Relaxed structures from a DFT study of one Ti atom on free-standing pristine monolayer 1H-WSe2

They can include metastable forms and reference structures, such as a clean host or a free molecule. Learned potentials proposed many of the starting structures, and made any amorphous part.

A slab (Se54TiW27, net moment 2 μB), relaxed in r2SCAN+rVV10:
82
Lattice="14.8463 8.5715 0 -14.8463 8.5715 0 0 0 17" pbc="T T F"
Se -3.303 3.799 5.994
Se 0.002 3.799 5.994
Se 3.303 3.805 5.989
Se 6.605 3.814 5.989
Se -8.256 6.666 5.984
Se -4.954 6.663 5.979
Se -1.651 6.655 5.982
Se 1.652 6.663 5.979
Se 4.954 6.666 5.984
Se 8.262 6.674 6.003
Se 11.568 6.678 6.04
Se -13.198 9.521 6.001
Se -9.901 9.525 5.991
Se -6.602 9.523 5.98
Se -3.301 9.519 5.979
Se -0.001 9.518 5.979
Se 3.3 9.523 5.98
Se 6.6 9.525 5.991
Se 9.896 9.521 6
Se 13.196 9.508 6.039
Se -4.945 12.383 5.99
Se -1.651 12.372 5.98
Se 1.643 12.383 5.99
Se 4.939 12.385 5.989
Se 8.242 12.377 5.989
Se -0.023 15.25 6.04
Se 3.283 15.246 6.003
W -6.602 7.618 7.647
W -3.301 7.613 7.644
W -0.001 7.613 7.644
W 3.3 7.618 7.647
W -4.951 10.469 7.648
W -1.651 10.468 7.648
W 1.649 10.469 7.647
W 0.019 1.91 7.675
W 3.3 1.906 7.662
W -4.956 4.766 7.651
W -1.651 4.758 7.657
W 1.655 4.765 7.651
W 4.952 4.763 7.652
W -13.196 7.638 7.682
W -9.897 7.62 7.657
W 6.595 7.62 7.657
W 9.895 7.637 7.682
W 13.196 7.632 7.73
W -8.246 10.477 7.651
W 4.944 10.477 7.651
W 8.245 10.478 7.662
W 11.526 10.481 7.674
W -6.594 13.333 7.661
W -3.285 13.304 7.658
W -0.017 13.304 7.658
W 3.292 13.333 7.661
W 6.593 13.335 7.652
Se -6.606 3.816 9.321
Se -3.312 3.831 9.327
Se 0.01 3.831 9.327
Se 3.304 3.816 9.321
Se -11.536 6.666 9.331
Se -8.246 6.667 9.318
Se -4.952 6.67 9.313
Se -1.651 6.668 9.314
Se 1.651 6.67 9.313
Se 4.944 6.667 9.318
Se 8.234 6.665 9.331
Se -9.89 9.526 9.322
Se -6.599 9.52 9.315
Se -3.301 9.513 9.312
Se -0.001 9.513 9.312
Se 3.297 9.519 9.315
Se 6.589 9.526 9.322
Se -8.247 12.38 9.32
Se -4.951 12.363 9.322
Se -1.651 12.353 9.337
Se 1.649 12.363 9.322
Se 4.946 12.38 9.32
Se 1.663 0.964 9.353
Se -1.651 1.063 9.404
Se 9.882 9.536 9.353
Se -3.336 15.195 9.376
Se 0.033 15.196 9.375
Ti 13.196 7.671 11.021

A slab (Se54TiW27, net moment 2 μB), relaxed in r2SCAN+rVV10:
82
Lattice="14.8463 8.5715 0 -14.8463 8.5715 0 0 0 17" pbc="T T F"
Se -1.634 0.965 5.799
Se 1.671 0.966 5.798
Se -6.582 3.822 5.813
Se -3.285 3.82 5.811
Se 0.019 3.829 5.8
Se 3.323 3.821 5.81
Se 6.619 3.822 5.813
Se -11.522 6.674 5.8
Se -8.23 6.68 5.813
Se -4.931 6.679 5.812
Se -1.632 6.677 5.813
Se 1.67 6.677 5.813
Se 4.968 6.679 5.812
Se 8.268 6.68 5.814
Se 11.559 6.674 5.8
Se -9.877 9.54 5.81
Se -6.578 9.536 5.812
Se -3.281 9.534 5.812
Se 0.019 9.533 5.813
Se 3.318 9.534 5.812
Se 6.616 9.536 5.812
Se 9.915 9.54 5.811
Se -4.928 12.392 5.814
Se -1.628 12.389 5.811
Se 1.665 12.389 5.81
Se 4.966 12.392 5.813
Se 0.019 15.247 5.799
W -3.283 1.918 7.473
W 0.019 1.926 7.458
W 3.321 1.918 7.472
W -8.231 4.774 7.478
W -4.932 4.775 7.479
W -1.631 4.768 7.476
W 1.668 4.768 7.476
W 4.97 4.775 7.478
W 8.268 4.774 7.478
W -13.169 7.626 7.458
W -9.883 7.633 7.476
W -6.579 7.632 7.479
W -3.281 7.63 7.479
W 0.019 7.629 7.478
W 3.319 7.63 7.479
W 6.617 7.632 7.479
W 9.921 7.633 7.477
W 13.208 7.626 7.459
W -8.227 10.489 7.478
W -4.929 10.487 7.479
W -1.631 10.485 7.479
W 1.669 10.485 7.479
W 4.967 10.487 7.479
W 8.264 10.489 7.479
W -3.276 13.347 7.477
W 0.019 13.342 7.473
W 3.314 13.348 7.476
Se -1.606 0.95 9.143
Se 1.645 0.95 9.141
Se -6.582 3.822 9.145
Se -3.283 3.82 9.144
Se 0.019 3.817 9.146
Se 3.32 3.821 9.144
Se 6.619 3.822 9.144
Se -11.532 6.68 9.146
Se -8.233 6.681 9.142
Se -4.931 6.679 9.146
Se -1.631 6.674 9.142
Se 1.669 6.674 9.142
Se 4.968 6.679 9.145
Se 8.27 6.681 9.143
Se 11.57 6.68 9.146
Se -9.878 9.538 9.144
Se -6.579 9.536 9.145
Se -3.281 9.534 9.146
Se 0.019 9.533 9.144
Se 3.318 9.534 9.145
Se 6.616 9.536 9.146
Se 9.916 9.538 9.144
Se -4.926 12.394 9.143
Se -1.629 12.391 9.144
Se 1.666 12.391 9.144
Se 4.964 12.394 9.142
Se 0.019 15.278 9.142
Ti 0.033 0.017 11.202

A slab (Se54TiW27, net moment 2 μB), relaxed in r2SCAN+rVV10:
82
Lattice="14.8463 8.5715 0 -14.8463 8.5715 0 0 0 17" pbc="T T F"
Se -1.651 0.976 5.727
Se -6.601 3.813 5.836
Se -3.299 3.819 5.825
Se -0.002 3.819 5.825
Se 3.3 3.814 5.836
Se -8.247 6.668 5.844
Se -1.65 6.662 5.847
Se 4.946 6.668 5.844
Se 8.249 6.662 5.833
Se 11.591 6.701 5.843
Se -13.164 9.507 5.784
Se -9.89 9.524 5.84
Se -6.594 9.526 5.849
Se 3.293 9.526 5.849
Se 6.589 9.524 5.84
Se 9.863 9.507 5.784
Se -8.245 12.38 5.844
Se -4.941 12.389 5.841
Se -1.65 12.388 5.841
Se 1.64 12.389 5.841
Se 4.944 12.38 5.844
Se 3.297 15.233 5.833
Se -0.046 15.273 5.843
Se -4.952 6.659 5.851
Se 1.652 6.659 5.851
Se -3.299 9.522 5.853
Se -0.002 9.522 5.853
W 0 1.844 7.414
W 11.545 10.416 7.415
W 3.288 1.902 7.493
W -4.961 4.745 7.506
W 1.66 4.745 7.506
W -1.651 4.754 7.497
W 4.95 4.761 7.508
W 8.254 4.765 7.506
W -13.207 7.637 7.484
W -9.902 7.618 7.503
W -6.6 7.62 7.514
W -3.298 7.609 7.517
W -0.003 7.609 7.517
W 3.299 7.62 7.514
W 6.601 7.618 7.503
W 9.906 7.637 7.484
W 13.196 7.77 7.501
W -8.248 10.477 7.511
W -4.946 10.485 7.514
W -1.65 10.483 7.513
W 1.646 10.485 7.514
W 4.948 10.477 7.511
W 8.258 10.473 7.493
W 3.292 13.337 7.506
W 6.596 13.332 7.508
W -3.291 13.354 7.5
W -0.01 13.354 7.5
Se 11.578 6.735 9.148
Se -0.032 15.306 9.148
Se 1.601 0.942 9.152
Se -3.297 3.781 9.185
Se -0.004 3.781 9.185
Se 3.307 3.796 9.172
Se 6.604 3.813 9.173
Se -8.256 6.667 9.174
Se -4.954 6.656 9.176
Se -1.65 6.652 9.18
Se 1.653 6.656 9.176
Se 4.955 6.667 9.174
Se 8.265 6.676 9.162
Se -9.913 9.523 9.168
Se -6.598 9.529 9.179
Se -3.299 9.526 9.178
Se -0.002 9.526 9.178
Se 3.297 9.529 9.179
Se 6.612 9.523 9.168
Se 9.944 9.514 9.152
Se -4.936 12.403 9.174
Se -1.65 12.405 9.172
Se 1.636 12.403 9.174
Se 4.942 12.385 9.173
Se 8.238 12.368 9.172
Se 3.28 15.247 9.162
Ti -1.65 1.802 9.55
Se 13.196 8.937 11.273

A slab (Se54TiW27, net moment 2 μB), relaxed in r2SCAN+rVV10:
82
Lattice="14.8463 8.5715 0 -14.8463 8.5715 0 0 0 17" pbc="T T F"
Se -0.109 4.155 6.287
Se -13.002 9.279 6.314
Se 1.65 6.864 6.405
Se 3.241 3.763 6.493
Se 4.946 6.685 6.48
Se -9.775 9.436 6.453
Se -0.029 9.592 6.546
Se 3.302 9.605 6.529
Se -8.248 12.361 6.495
Se -4.964 12.372 6.546
Se -8.223 6.622 6.58
Se -4.948 6.623 6.608
Se -1.711 6.734 6.571
Se 8.263 6.677 6.571
Se -6.57 9.483 6.551
Se -3.311 9.528 6.568
Se 6.603 9.538 6.558
Se -1.666 12.403 6.594
Se 1.623 12.424 6.597
Se 4.956 12.397 6.58
Se 8.263 12.365 6.621
Se 3.316 15.177 6.591
Se -3.328 3.723 6.701
Se 11.574 6.711 6.7
Se 9.94 9.522 6.674
Se -0.101 15.259 6.704
Se -1.433 1.068 7.09
W 0.867 2.443 7.726
W 4.931 4.761 8.122
W 1.592 5.023 8.064
W 3.298 7.67 8.15
W -11.41 10.296 8.112
W -1.682 4.844 8.244
W -9.865 7.609 8.224
W -6.596 7.6 8.248
W 6.563 7.611 8.196
W 0.007 7.679 8.187
W -8.241 10.452 8.183
W -4.962 10.469 8.222
W -1.674 10.491 8.241
W 1.638 10.5 8.222
W 4.946 10.491 8.224
W -6.634 13.309 8.199
W -4.961 4.749 8.314
W -3.322 7.643 8.259
W 9.853 7.604 8.314
W 8.207 10.46 8.276
W -3.353 13.283 8.256
W -0.028 13.321 8.3
W 3.309 13.32 8.268
W 6.6 13.316 8.268
W 1.659 16.116 8.255
W 11.462 10.455 8.474
W -1.705 16.121 8.517
Ti -0.78 1.778 9.423
Se 3.233 3.789 9.673
Se 1.653 0.972 9.812
Se 6.529 3.802 9.83
Se 4.9 6.635 9.819
Se 0.089 4.029 9.869
Se 8.153 6.619 9.895
Se -11.511 6.661 9.923
Se -8.246 6.659 9.917
Se -4.961 6.683 9.945
Se -1.634 6.74 9.902
Se 1.679 6.768 9.854
Se -9.85 9.512 9.899
Se -6.613 9.525 9.883
Se -3.323 9.543 9.913
Se -0.007 9.544 9.886
Se 3.295 9.529 9.865
Se 6.537 9.485 9.9
Se -5.028 12.343 9.898
Se -1.693 12.353 9.937
Se 1.652 12.357 9.93
Se 4.948 12.362 9.928
Se -3.285 3.866 10.017
Se 9.732 9.484 10.019
Se 8.218 12.363 9.958
Se -3.451 15.065 9.994
Se 0.055 15.171 10.014
Se 12.665 9.041 10.713

A slab (Se54TiW27, net moment 2 μB), relaxed in r2SCAN+rVV10:
82
Lattice="14.8463 8.5715 0 -14.8463 8.5715 0 0 0 17" pbc="T T F"
Se 1.623 6.873 6.735
Se -9.675 9.38 6.722
Se 9.654 9.394 6.729
Se 12.926 9.404 6.749
Se -0.015 3.966 6.81
Se -11.486 6.644 6.845
Se -8.161 6.577 6.828
Se -4.9 6.617 6.834
Se 4.872 6.626 6.834
Se 8.135 6.589 6.829
Se -1.65 6.825 6.754
Se -13.008 9.443 6.803
Se -6.528 9.473 6.831
Se 6.498 9.479 6.829
Se -3.298 9.563 6.831
Se -0.023 9.634 6.827
Se 3.268 9.582 6.829
Se -8.295 12.322 6.834
Se 8.268 12.316 6.835
Se -4.995 12.365 6.82
Se -1.676 12.439 6.834
Se 1.633 12.443 6.838
Se 4.957 12.374 6.822
Se -0.028 15.303 6.831
Se -3.232 3.722 6.927
Se 3.205 3.731 6.911
Se 11.443 6.629 6.851
Ti -1.305 2.424 8.5
W 1.376 2.643 8.5
W -4.927 4.709 8.5
W 4.912 4.721 8.5
W -1.623 5.068 8.5
W 1.583 5.167 8.5
W -9.77 7.561 8.5
W -6.537 7.565 8.5
W 6.503 7.572 8.5
W 9.742 7.571 8.5
W 13.112 7.581 8.5
W -3.277 7.658 8.5
W -0.021 7.738 8.5
W 3.254 7.676 8.5
W -11.174 10.165 8.5
W 11.169 10.207 8.5
W -8.186 10.4 8.5
W 8.151 10.39 8.5
W -4.939 10.48 8.5
W -1.669 10.543 8.5
W 1.627 10.543 8.5
W 4.908 10.489 8.5
W -6.659 13.269 8.5
W -3.369 13.314 8.5
W 3.326 13.329 8.5
W 6.628 13.266 8.5
W -0.025 13.403 8.5
W 1.677 16.145 8.5
Se -3.232 3.722 10.073
Se 3.205 3.731 10.089
Se 11.443 6.629 10.149
Se -0.015 3.966 10.19
Se -11.486 6.644 10.155
Se -8.161 6.577 10.172
Se -4.9 6.617 10.166
Se 4.872 6.626 10.166
Se 8.135 6.589 10.171
Se -1.65 6.825 10.246
Se -13.009 9.443 10.197
Se -6.528 9.473 10.169
Se 6.498 9.479 10.172
Se -3.299 9.563 10.17
Se -0.023 9.634 10.173
Se 3.268 9.582 10.171
Se -8.295 12.322 10.167
Se 8.268 12.316 10.165
Se -4.995 12.365 10.18
Se -1.676 12.439 10.166
Se 1.633 12.443 10.163
Se 4.957 12.374 10.178
Se -0.028 15.303 10.169
Se 1.623 6.873 10.265
Se -9.675 9.38 10.278
Se 9.654 9.394 10.271
Se 12.926 9.404 10.251

A slab (Se54TiW27, net moment 2 μB), relaxed in r2SCAN+rVV10:
82
Lattice="14.8463 8.5715 0 -14.8463 8.5715 0 0 0 17" pbc="T T F"
Se 1.623 0.938 5.733
Se -3.309 3.807 5.84
Se -0.008 3.845 5.788
Se 3.287 3.751 5.848
Se 6.588 3.804 5.846
Se -8.249 6.668 5.837
Se -4.955 6.668 5.848
Se -1.659 6.672 5.844
Se 1.65 6.666 5.837
Se 4.941 6.653 5.846
Se -9.955 9.543 5.848
Se -6.615 9.525 5.846
Se -0.007 9.523 5.848
Se 3.296 9.519 5.848
Se 13.184 9.516 5.829
Se 1.642 12.375 5.84
Se 4.948 12.371 5.844
Se 8.243 12.376 5.848
Se -0.014 15.232 5.829
Se 3.326 15.214 5.788
Se 8.245 6.665 5.858
Se 11.546 6.666 5.852
Se -3.309 9.525 5.854
Se 6.594 9.516 5.854
Se 9.898 9.528 5.856
Se -4.953 12.381 5.858
Se -1.647 12.38 5.855
W 0.045 1.934 7.418
W -13.15 7.644 7.418
W 3.163 1.827 7.506
W -3.296 1.92 7.51
W 1.634 4.743 7.488
W 4.93 4.741 7.504
W -4.954 4.762 7.512
W -1.647 4.752 7.497
W 8.237 4.756 7.518
W -9.922 7.616 7.488
W -6.61 7.621 7.51
W -3.305 7.617 7.516
W -0.003 7.614 7.507
W 3.294 7.609 7.51
W 6.587 7.61 7.519
W 9.902 7.62 7.522
W 13.199 7.621 7.502
W -8.276 10.471 7.504
W -4.963 10.472 7.519
W -1.655 10.473 7.519
W 1.646 10.473 7.512
W 4.943 10.473 7.516
W 8.242 10.474 7.519
W -3.297 13.338 7.522
W 0.015 13.33 7.51
W 3.292 13.341 7.497
W 6.592 13.335 7.507
Se -1.63 0.962 9.19
Se 3.251 3.747 9.152
Se -6.607 3.813 9.178
Se -3.297 3.822 9.176
Se 0.028 3.771 9.155
Se 6.572 3.795 9.177
Se 1.645 6.644 9.166
Se 4.931 6.642 9.178
Se -11.567 6.711 9.155
Se -8.27 6.675 9.167
Se -4.96 6.668 9.177
Se -1.647 6.652 9.172
Se 8.242 6.662 9.183
Se 11.555 6.672 9.184
Se -9.977 9.514 9.152
Se -6.629 9.522 9.178
Se -3.31 9.52 9.183
Se -0.002 9.515 9.178
Se 3.294 9.514 9.177
Se 6.589 9.518 9.183
Se 9.9 9.531 9.181
Se -4.956 12.379 9.183
Se -1.643 12.38 9.18
Se 1.661 12.378 9.176
Se 4.937 12.392 9.172
Se 0.018 15.252 9.189
Ti 0.908 0.524 9.551
Se 2.159 1.248 11.267

A slab (Se54TiW27, net moment 2 μB), relaxed in r2SCAN+rVV10:
82
Lattice="14.8463 8.5715 0 -14.8463 8.5715 0 0 0 17" pbc="T T F"
Se -0.001 4.029 6.695
Se -11.358 6.557 6.695
Se 11.356 6.557 6.695
Se -6.567 3.79 6.836
Se -3.286 3.832 6.838
Se 3.283 3.832 6.838
Se 6.564 3.79 6.836
Se -8.182 6.639 6.831
Se 8.179 6.639 6.831
Se -4.929 6.669 6.826
Se -1.661 6.739 6.831
Se 1.659 6.739 6.831
Se 4.926 6.669 6.825
Se -9.886 9.499 6.838
Se -6.608 9.504 6.825
Se -3.313 9.541 6.826
Se 3.31 9.541 6.825
Se 6.606 9.504 6.825
Se 9.884 9.5 6.838
Se -0.001 9.562 6.836
Se -5.007 12.336 6.831
Se 5.005 12.336 6.831
Se -1.678 12.382 6.838
Se 1.675 12.383 6.838
Se -1.679 0.968 6.868
Se 1.676 0.969 6.868
Se -0.001 15.206 6.869
Ti -0.001 0 8.5
W -3.343 1.929 8.5
W 3.341 1.929 8.5
W -0.002 2.387 8.5
W -8.206 4.737 8.5
W 8.204 4.737 8.5
W -4.928 4.774 8.5
W -1.627 4.843 8.5
W 1.625 4.843 8.5
W 4.925 4.774 8.5
W -12.78 7.379 8.5
W 12.778 7.378 8.5
W -9.84 7.558 8.5
W -6.565 7.61 8.5
W 6.563 7.61 8.5
W 9.838 7.558 8.5
W -3.309 7.653 8.5
W -0.001 7.668 8.5
W 3.307 7.653 8.5
W -8.249 10.451 8.5
W -4.975 10.451 8.5
W -1.673 10.489 8.5
W 1.67 10.49 8.5
W 4.973 10.451 8.5
W 8.247 10.451 8.5
W -3.382 13.314 8.5
W -0.002 13.283 8.5
W 3.379 13.314 8.5
Se -1.679 0.968 10.132
Se 1.676 0.969 10.132
Se -0.001 15.206 10.131
Se -6.567 3.79 10.165
Se -3.286 3.832 10.162
Se 3.283 3.832 10.162
Se 6.564 3.79 10.165
Se -8.182 6.639 10.17
Se 8.18 6.64 10.169
Se -4.929 6.669 10.175
Se -1.661 6.739 10.17
Se 1.659 6.739 10.169
Se 4.926 6.669 10.175
Se -9.886 9.499 10.162
Se -6.608 9.504 10.175
Se -3.313 9.541 10.175
Se 3.311 9.541 10.175
Se 6.606 9.504 10.175
Se 9.884 9.499 10.162
Se -0.001 9.562 10.165
Se -5.007 12.336 10.17
Se 5.005 12.336 10.169
Se -1.678 12.382 10.162
Se 1.675 12.383 10.162
Se -0.001 4.029 10.305
Se -11.358 6.557 10.305
Se 11.356 6.557 10.305

A slab (Se54TiW27, net moment 2 μB), relaxed in r2SCAN+rVV10:
82
Lattice="14.8463 8.5715 0 -14.8463 8.5715 0 0 0 17" pbc="T T F"
Se 1.619 6.912 6.703
Se -9.712 9.394 6.704
Se 12.949 9.394 6.689
Se -3.353 3.78 6.833
Se -8.212 6.601 6.825
Se -4.948 6.645 6.835
Se 8.18 6.641 6.838
Se 11.448 6.609 6.826
Se -1.672 6.701 6.842
Se 4.897 6.674 6.838
Se -6.558 9.49 6.832
Se -3.313 9.529 6.823
Se 6.54 9.512 6.824
Se 9.787 9.487 6.826
Se -0.05 9.608 6.825
Se 3.278 9.596 6.833
Se 8.226 12.347 6.829
Se -8.28 12.353 6.839
Se -5 12.356 6.824
Se -1.701 12.398 6.829
Se 1.62 12.412 6.835
Se 4.934 12.386 6.823
Se -0.064 15.226 6.833
Se 3.306 15.222 6.842
Se 3.263 3.8 6.865
Se -0.045 3.896 6.855
Se -13.154 9.463 6.855
Ti -0.54 1.606 8.5
W 1.537 2.807 8.5
W -4.978 4.733 8.501
W -1.754 4.787 8.5
W 4.943 4.773 8.501
W 1.584 5.271 8.501
W -9.825 7.577 8.501
W -6.588 7.583 8.501
W -3.316 7.64 8.501
W 6.536 7.618 8.501
W 9.822 7.589 8.501
W -0.011 7.723 8.501
W 3.255 7.698 8.501
W -11.15 10.188 8.501
W -8.213 10.417 8.501
W 8.173 10.447 8.501
W 11.416 10.435 8.5
W -4.947 10.464 8.501
W -1.697 10.511 8.501
W 1.612 10.523 8.501
W 4.928 10.504 8.501
W -6.641 13.3 8.501
W -3.374 13.303 8.501
W -0.05 13.342 8.501
W 3.297 13.329 8.501
W 6.593 13.295 8.501
W -1.763 16.117 8.5
W 1.608 16.109 8.5
Se 3.262 3.799 10.137
Se -0.045 3.896 10.146
Se -13.155 9.463 10.145
Se -3.353 3.78 10.168
Se -8.212 6.601 10.176
Se -4.948 6.645 10.166
Se 8.18 6.641 10.165
Se 11.449 6.609 10.176
Se -1.672 6.7 10.159
Se 4.897 6.674 10.165
Se -6.558 9.489 10.17
Se -3.313 9.528 10.179
Se 6.54 9.512 10.178
Se 9.787 9.487 10.176
Se -0.05 9.608 10.176
Se 3.278 9.596 10.17
Se 8.226 12.347 10.172
Se -8.279 12.352 10.164
Se -5 12.356 10.178
Se -1.701 12.398 10.172
Se 1.62 12.412 10.166
Se 4.934 12.386 10.179
Se -0.064 15.226 10.167
Se 3.305 15.222 10.159
Se 1.619 6.913 10.299
Se -9.712 9.394 10.298
Se 12.95 9.395 10.311
